Relaxed structures from a DFT study of the Σ9 (114)[1-10] symmetric tilt grain boundary in fcc Ag

They can include metastable forms and reference structures, such as a clean host or a free molecule. Learned potentials proposed many of the starting structures, and made any amorphous part.

One form of the boundary (Ag50), relaxed in r2SCAN:
{"group": "Pnnm", "cell": {"a": 12.315, "b": 24.457, "c": 2.903}, "sites": [["Ag", "2d", 0, 0.5, 0.5], ["Ag", "4g", 0.0246, 0.1779, 0.5], ["Ag", "4g", 0.0559, 0.4012, 0], ["Ag", "4g", 0.0571, 0.9145, 0], ["Ag", "4g", 0.0845, 0.3006, 0.5], ["Ag", "4g", 0.1049, 0.75, 0], ["Ag", "4g", 0.1091, 0.0132, 0.5], ["Ag", "4g", 0.1197, 0.648, 0.5], ["Ag", "4g", 0.1682, 0.109, 0], ["Ag", "4g", 0.1697, 0.5493, 0], ["Ag", "4g", 0.2059, 0.2236, 0], ["Ag", "4g", 0.22, 0.8436, 0.5], ["Ag", "4g", 0.2274, 0.4496, 0.5]]}

One form of the boundary (Ag50), relaxed in r2SCAN:
{"group": "Pmn2_1", "cell": {"a": 2.903, "b": 12.315, "c": 24.615}, "sites": [["Ag", "2a", 0, 0.0504, 0.7996], ["Ag", "2a", 0, 0.0765, 0.1204], ["Ag", "2a", 0, 0.0833, 0.6785], ["Ag", "2a", 0, 0.1424, 0.3224], ["Ag", "2a", 0, 0.1902, 0.9682], ["Ag", "2a", 0, 0.1973, 0.4854], ["Ag", "2a", 0, 0.2957, 0.1675], ["Ag", "2a", 0, 0.3122, 0.6551], ["Ag", "2a", 0, 0.3745, 0.8002], ["Ag", "2a", 0, 0.388, 0.9114], ["Ag", "2a", 0, 0.4128, 0.0219], ["Ag", "2a", 0, 0.4284, 0.4601], ["Ag", "2a", 0, 0.4524, 0.3459], ["Ag", "2a", 0, 0.5134, 0.2174], ["Ag", "2a", 0, 0.5301, 0.6177], ["Ag", "2a", 0, 0.6365, 0.0555], ["Ag", "2a", 0, 0.6706, 0.7692], ["Ag", "2a", 0, 0.7252, 0.8937], ["Ag", "2a", 0, 0.7585, 0.5679], ["Ag", "2a", 0, 0.7798, 0.2458], ["Ag", "2a", 0, 0.7999, 0.367], ["Ag", "2a", 0, 0.8548, 0.0836], ["Ag", "2a", 0, 0.8765, 0.7211], ["Ag", "2a", 0, 0.9733, 0.9142], ["Ag", "2a", 0, 0.9805, 0.5199]]}

One form of the boundary (Ag58), relaxed in r2SCAN:
{"group": "Pnnm", "cell": {"a": 12.315, "b": 28.433, "c": 2.903}, "sites": [["Ag", "2b", 0, 0, 0.5], ["Ag", "4g", 0.0021, 0.3328, 0.5], ["Ag", "4g", 0.0508, 0.5731, 0], ["Ag", "4g", 0.0611, 0.0812, 0], ["Ag", "4g", 0.0725, 0.774, 0.5], ["Ag", "4g", 0.106, 0.1648, 0.5], ["Ag", "4g", 0.107, 0.483, 0.5], ["Ag", "4g", 0.1072, 0.8721, 0.5], ["Ag", "4g", 0.1153, 0.2527, 0], ["Ag", "4g", 0.1632, 0.3953, 0], ["Ag", "4g", 0.1725, 0.9529, 0], ["Ag", "4g", 0.192, 0.7084, 0], ["Ag", "4g", 0.2157, 0.6217, 0.5], ["Ag", "4g", 0.2317, 0.0361, 0.5], ["Ag", "4g", 0.2452, 0.3149, 0.5]]}

The cleaved cell (Ag50), relaxed in r2SCAN:
50
Lattice="2.9027 0 0 0 12.3151 0 0 0 37.457" pbc="T T F"
Ag 0.726 1.978 6.702
Ag 2.178 11.799 7.149
Ag 2.178 4.273 7.836
Ag 0.726 9.458 8.198
Ag 0.726 6.511 9.024
Ag 2.178 1.638 9.062
Ag 2.178 11.275 9.903
Ag 0.726 3.786 10.282
Ag 2.178 8.537 10.53
Ag 0.726 0.956 11.41
Ag 2.178 5.881 11.52
Ag 0.726 10.572 12.272
Ag 2.178 3.043 12.653
Ag 0.726 7.911 12.969
Ag 2.178 0.269 13.844
Ag 0.726 5.14 13.878
Ag 2.178 9.936 14.694
Ag 0.726 2.366 15.051
Ag 2.178 7.15 15.293
Ag 2.178 4.533 16.267
Ag 0.726 11.934 16.445
Ag 0.726 8.933 16.951
Ag 2.178 2.028 17.504
Ag 2.178 6.697 18.082
Ag 2.178 10.53 18.703
Ag 0.726 4.373 18.754
Ag 0.726 0.539 19.375
Ag 0.726 8.185 19.953
Ag 2.178 2.775 20.506
Ag 2.178 5.777 21.012
Ag 0.726 10.69 21.19
Ag 0.726 0.993 22.164
Ag 2.178 8.524 22.406
Ag 0.726 3.779 22.763
Ag 0.726 6.426 23.613
Ag 2.178 11.297 23.579
Ag 2.178 1.754 24.488
Ag 0.726 9.201 24.804
Ag 2.178 4.415 25.185
Ag 0.726 12.039 25.937
Ag 2.178 7.113 26.047
Ag 0.726 2.379 26.927
Ag 2.178 9.944 27.176
Ag 0.726 5.117 27.554
Ag 2.178 0.353 28.433
Ag 0.726 7.796 28.395
Ag 2.178 3.301 29.259
Ag 0.726 10.431 29.621
Ag 0.726 5.641 30.309
Ag 2.178 8.135 30.755

The cleaved cell (Ag50), relaxed in r2SCAN:
50
Lattice="2.9027 0 0 0 12.3151 0 0 0 37.457" pbc="T T F"
Ag 2.178 4.425 6.831
Ag 0.726 9.323 7.165
Ag 2.178 1.73 7.731
Ag 0.726 6.586 7.968
Ag 2.178 11.35 8.546
Ag 0.726 3.766 9.146
Ag 2.178 8.612 9.471
Ag 0.726 0.981 10.107
Ag 2.178 5.89 10.407
Ag 0.726 10.641 11.042
Ag 2.178 3.024 11.504
Ag 0.726 7.957 11.844
Ag 2.178 0.303 12.599
Ag 0.726 5.131 12.74
Ag 2.178 9.979 13.502
Ag 0.726 2.357 13.911
Ag 2.178 7.162 14.128
Ag 2.178 4.537 15.116
Ag 0.726 11.975 15.242
Ag 0.726 8.953 15.772
Ag 2.178 2.046 16.37
Ag 2.178 6.707 16.91
Ag 2.178 10.575 17.507
Ag 0.726 4.388 17.605
Ag 0.726 0.567 18.236
Ag 0.726 8.22 18.748
Ag 2.178 2.805 19.378
Ag 2.178 5.806 19.875
Ag 0.726 10.706 20.013
Ag 0.726 1.007 21.018
Ag 2.178 8.516 21.198
Ag 0.726 3.807 21.641
Ag 2.178 11.289 22.4
Ag 0.726 6.45 22.492
Ag 2.178 1.787 23.329
Ag 0.726 9.179 23.608
Ag 2.178 4.46 24.093
Ag 0.726 12.047 24.73
Ag 2.178 7.136 24.957
Ag 0.726 2.466 25.742
Ag 2.178 9.929 25.97
Ag 0.726 5.142 26.509
Ag 2.178 0.392 27.116
Ag 0.726 7.841 27.325
Ag 2.178 3.302 28.253
Ag 0.726 10.499 28.369
Ag 0.726 5.76 29.236
Ag 0.726 1.085 29.465
Ag 2.178 8.322 29.73
Ag 2.178 11.197 30.626
